Relaxed surfaces of Gd2Mo3O12 (Pba2)

Miller indices refer to the conventional cell with roughly a = 10.4 Å, b = 10.4 Å, c = 10.7 Å. A slab's termination, or an adsorbate's site, needn't be the most stable one. Unless it was free, the lattice is the bulk crystal's, which may come from another functional.

A (110) slab (8 Gd, 12 Mo and 48 O atoms), relaxed in r2SCAN with the first 36 atoms held:
68
Lattice="10.7115 0 0 0 14.741 0 0 0 25.2941" pbc="T T F"
O 4.792 0.019 10.629
O 0.204 11.082 10.93
O 2.755 9.813 11.038
Mo 1.024 2.218 11.099
Mo 1.024 9.543 11.145
Gd 5.095 9.757 11.201
O 8.913 14.345 11.236
Gd 5.095 2.275 11.313
O 8.981 7.219 11.275
O 4.644 7.463 11.329
O 2.755 2.112 11.369
O 4.577 4.629 11.655
O 4.577 12.085 11.741
O 6.911 8.929 12.294
O 6.861 1.312 12.375
O 0.204 2.009 12.639
Mo 7.915 7.526 12.642
O 0.624 13.404 12.616
O 0.204 5.443 12.655
O 0.624 8.789 12.679
Mo 7.915 14.667 12.653
O 6.861 6.14 12.919
O 6.911 13.264 13
O 4.577 2.823 13.639
O 4.577 10.108 13.553
O 2.755 5.34 13.925
O 8.981 0.233 14.019
Gd 5.095 5.177 13.981
O 4.644 14.73 13.965
O 8.913 7.848 14.058
Gd 5.095 12.436 14.093
Mo 1.024 12.65 14.149
Mo 1.024 5.234 14.195
O 2.755 12.38 14.256
O 0.204 11.111 14.364
O 4.792 7.433 14.665
O 8.484 2.586 7.878
O 4.723 5.789 9.004
O 4.986 12.26 9.075
Mo 8.318 3.255 9.434
O 9.016 4.937 9.456
O 0.529 8.376 9.947
O 6.565 3.106 9.974
O 2.421 13.105 10.034
O 0.777 0.756 10.067
O 0.843 3.783 10.319
Mo 4.173 13.136 10.315
O 2.292 6.121 10.375
O 9.309 2.34 10.532
Gd 0.008 5.925 10.461
Mo 4.043 5.968 10.546
Gd 0.203 13.456 10.507
Mo 4.043 1.484 14.748
Gd 0.008 1.527 14.833
O 9.309 5.112 14.762
Gd 0.203 8.737 14.787
O 2.292 1.331 14.919
O 0.843 3.669 14.975
Mo 4.173 9.057 14.979
O 0.777 6.696 15.227
O 6.566 4.346 15.32
O 2.421 9.088 15.261
O 0.529 13.817 15.347
O 9.017 2.516 15.838
Mo 8.319 4.197 15.86
O 4.986 9.933 16.22
O 4.723 1.664 16.29
O 8.484 4.866 17.416

A (110) slab with OH added as an adsorbate (8 Gd, 1 H, 12 Mo and 49 O atoms, net moment 0.2 μB), relaxed in r2SCAN with the first 50 atoms held:
70
Lattice="10.7115 0 0 0 14.741 0 0 0 25.2941" pbc="T T F"
O 8.484 2.586 6.628
O 4.723 5.789 7.754
O 4.986 12.26 7.825
Mo 8.318 3.255 8.184
O 9.016 4.937 8.206
O 6.565 3.106 8.724
O 0.529 8.376 8.697
O 0.777 0.756 8.817
O 2.421 13.105 8.784
O 0.843 3.783 9.069
O 2.292 6.121 9.125
Mo 4.173 13.136 9.065
Gd 0.008 5.925 9.211
O 9.309 2.34 9.282
Mo 4.043 5.968 9.296
Gd 0.203 13.456 9.257
O 4.792 0.019 9.379
O 0.204 11.082 9.68
Mo 1.024 2.218 9.849
O 2.755 9.813 9.788
Mo 1.024 9.543 9.895
O 8.981 7.219 10.025
Gd 5.095 9.757 9.951
O 8.913 14.345 9.986
O 2.755 2.112 10.119
Gd 5.095 2.275 10.063
O 4.644 7.463 10.079
O 4.577 4.629 10.405
O 4.577 12.085 10.491
O 6.911 8.929 11.044
O 6.861 1.312 11.125
O 0.204 2.009 11.389
O 0.204 5.443 11.405
Mo 7.915 7.526 11.392
O 0.624 8.789 11.429
O 0.624 13.404 11.366
Mo 7.915 14.667 11.403
O 6.861 6.14 11.669
O 6.911 13.264 11.75
O 4.577 10.108 12.303
O 4.577 2.823 12.389
Gd 5.095 5.177 12.731
O 2.755 5.34 12.675
O 4.644 14.73 12.715
O 8.981 0.233 12.769
O 8.913 7.848 12.808
Gd 5.095 12.436 12.843
Mo 1.024 5.234 12.945
Mo 1.024 12.65 12.899
O 2.755 12.38 13.006
O 0.179 11.104 13.224
O 4.749 7.331 13.417
Mo 4.045 1.466 13.49
Gd 0.176 8.799 13.537
O 2.277 1.344 13.635
Gd 0.03 1.468 13.566
O 9.253 5.204 13.611
O 0.774 3.676 13.711
Mo 4.132 8.97 13.684
O 2.364 8.991 13.901
O 0.699 6.663 13.991
O 6.566 4.32 14.135
O 0.562 13.853 14.076
O 8.987 2.543 14.569
Mo 8.285 4.182 14.67
O 5.98 12.041 14.693
O 4.714 1.671 15.034
O 4.827 9.569 15.109
H 6.007 11.488 15.477
O 8.463 4.81 16.271

A (110) slab (8 Gd, 12 Mo and 48 O atoms), relaxed in r2SCAN with the first 50 atoms held:
68
Lattice="10.7115 0 0 0 14.741 0 0 0 25.2941" pbc="T T F"
O 8.484 2.586 6.628
O 4.723 5.789 7.754
O 4.986 12.26 7.825
Mo 8.318 3.255 8.184
O 9.016 4.937 8.206
O 6.565 3.106 8.724
O 0.529 8.376 8.697
O 0.777 0.756 8.817
O 2.421 13.105 8.784
O 0.843 3.783 9.069
O 2.292 6.121 9.125
Mo 4.173 13.136 9.065
Gd 0.008 5.925 9.211
O 9.309 2.34 9.282
Mo 4.043 5.968 9.296
Gd 0.203 13.456 9.257
O 4.792 0.019 9.379
O 0.204 11.082 9.68
Mo 1.024 2.218 9.849
O 2.755 9.813 9.788
Mo 1.024 9.543 9.895
O 8.981 7.219 10.025
Gd 5.095 9.757 9.951
O 8.913 14.345 9.986
O 2.755 2.112 10.119
Gd 5.095 2.275 10.063
O 4.644 7.463 10.079
O 4.577 4.629 10.405
O 4.577 12.085 10.491
O 6.911 8.929 11.044
O 6.861 1.312 11.125
O 0.204 2.009 11.389
O 0.204 5.443 11.405
Mo 7.915 7.526 11.392
O 0.624 8.789 11.429
O 0.624 13.404 11.366
Mo 7.915 14.667 11.403
O 6.861 6.14 11.669
O 6.911 13.264 11.75
O 4.577 10.108 12.303
O 4.577 2.823 12.389
Gd 5.095 5.177 12.731
O 2.755 5.34 12.675
O 4.644 14.73 12.715
O 8.981 0.233 12.769
O 8.913 7.848 12.808
Gd 5.095 12.436 12.843
Mo 1.024 5.234 12.945
Mo 1.024 12.65 12.899
O 2.755 12.38 13.006
O 0.173 11.109 13.211
Mo 4.047 1.478 13.501
O 9.322 5.132 13.537
Gd 0.229 8.768 13.548
Gd 0.012 1.519 13.578
O 2.294 1.342 13.671
O 0.84 3.673 13.727
Mo 4.193 9.41 13.909
O 6.558 4.361 14.044
O 0.807 6.714 13.961
O 4.938 7.837 13.995
O 2.435 9.272 14.132
O 0.557 13.843 14.078
O 9.011 2.527 14.572
Mo 8.314 4.202 14.606
O 4.94 10.789 14.753
O 4.731 1.662 15.04
O 8.457 4.847 16.172

A (110) slab (8 Gd, 12 Mo and 48 O atoms), relaxed in HSE06+D4 with the first 50 atoms held:
68
Lattice="10.7115 0 0 0 14.741 0 0 0 25.2941" pbc="T T F"
O 8.484 2.586 6.628
O 4.723 5.789 7.754
O 4.986 12.26 7.825
Mo 8.318 3.255 8.184
O 9.016 4.937 8.206
O 6.565 3.106 8.724
O 0.529 8.376 8.697
O 0.777 0.756 8.817
O 2.421 13.105 8.784
O 0.843 3.783 9.069
O 2.292 6.121 9.125
Mo 4.173 13.136 9.065
Gd 0.008 5.925 9.211
O 9.309 2.34 9.282
Mo 4.043 5.968 9.296
Gd 0.203 13.456 9.257
O 4.792 0.019 9.379
O 0.204 11.082 9.68
Mo 1.024 2.218 9.849
O 2.755 9.813 9.788
Mo 1.024 9.543 9.895
O 8.981 7.219 10.025
Gd 5.095 9.757 9.951
O 8.913 14.345 9.986
O 2.755 2.112 10.119
Gd 5.095 2.275 10.063
O 4.644 7.463 10.079
O 4.577 4.629 10.405
O 4.577 12.085 10.491
O 6.911 8.929 11.044
O 6.861 1.312 11.125
O 0.204 2.009 11.389
O 0.204 5.443 11.405
Mo 7.915 7.526 11.392
O 0.624 8.789 11.429
O 0.624 13.404 11.366
Mo 7.915 14.667 11.403
O 6.861 6.14 11.669
O 6.911 13.264 11.75
O 4.577 10.108 12.303
O 4.577 2.823 12.389
Gd 5.095 5.177 12.731
O 2.755 5.34 12.675
O 4.644 14.73 12.715
O 8.981 0.233 12.769
O 8.913 7.848 12.808
Gd 5.095 12.436 12.843
Mo 1.024 5.234 12.945
Mo 1.024 12.65 12.899
O 2.755 12.38 13.006
O 0.182 11.121 13.206
Mo 4.039 1.473 13.474
O 9.313 5.125 13.514
Gd 0.233 8.766 13.539
O 2.296 1.346 13.616
Gd 0.013 1.524 13.564
O 0.841 3.69 13.721
O 0.802 6.703 13.947
Mo 4.18 9.458 13.913
O 6.568 4.366 14.024
O 4.944 7.925 14.061
O 2.436 9.285 14.118
O 0.562 13.835 14.064
O 9.007 2.54 14.539
Mo 8.315 4.203 14.575
O 4.905 10.852 14.732
O 4.693 1.658 15.011
O 8.464 4.844 16.127

A (110) slab with OH added as an adsorbate (8 Gd, 1 H, 12 Mo and 49 O atoms, net moment 1 μB), relaxed in HSE06+D4 with the first 50 atoms held:
70
Lattice="10.7115 0 0 0 14.741 0 0 0 25.2941" pbc="T T F"
O 8.484 2.586 6.628
O 4.723 5.789 7.754
O 4.986 12.26 7.825
Mo 8.318 3.255 8.184
O 9.016 4.937 8.206
O 6.565 3.106 8.724
O 0.529 8.376 8.697
O 0.777 0.756 8.817
O 2.421 13.105 8.784
O 0.843 3.783 9.069
O 2.292 6.121 9.125
Mo 4.173 13.136 9.065
Gd 0.008 5.925 9.211
O 9.309 2.34 9.282
Mo 4.043 5.968 9.296
Gd 0.203 13.456 9.257
O 4.792 0.019 9.379
O 0.204 11.082 9.68
Mo 1.024 2.218 9.849
O 2.755 9.813 9.788
Mo 1.024 9.543 9.895
O 8.981 7.219 10.025
Gd 5.095 9.757 9.951
O 8.913 14.345 9.986
O 2.755 2.112 10.119
Gd 5.095 2.275 10.063
O 4.644 7.463 10.079
O 4.577 4.629 10.405
O 4.577 12.085 10.491
O 6.911 8.929 11.044
O 6.861 1.312 11.125
O 0.204 2.009 11.389
O 0.204 5.443 11.405
Mo 7.915 7.526 11.392
O 0.624 8.789 11.429
O 0.624 13.404 11.366
Mo 7.915 14.667 11.403
O 6.861 6.14 11.669
O 6.911 13.264 11.75
O 4.577 10.108 12.303
O 4.577 2.823 12.389
Gd 5.095 5.177 12.731
O 2.755 5.34 12.675
O 4.644 14.73 12.715
O 8.981 0.233 12.769
O 8.913 7.848 12.808
Gd 5.095 12.436 12.843
Mo 1.024 5.234 12.945
Mo 1.024 12.65 12.899
O 2.755 12.38 13.006
O 0.19 11.114 13.228
O 4.759 7.32 13.361
Gd 0.064 1.434 13.515
Mo 4.053 1.459 13.466
Gd 0.185 8.81 13.518
O 2.291 1.357 13.605
O 9.164 5.263 13.601
Mo 4.127 8.944 13.643
O 0.713 3.698 13.702
O 2.367 8.932 13.839
O 0.62 6.619 13.988
O 0.573 13.852 14.062
O 6.55 4.289 14.218
O 8.946 2.552 14.556
Mo 8.237 4.137 14.725
O 5.963 12.082 14.653
O 4.719 1.672 14.997
O 4.782 9.486 15.084
H 6.066 11.602 15.47
O 8.494 4.763 16.281
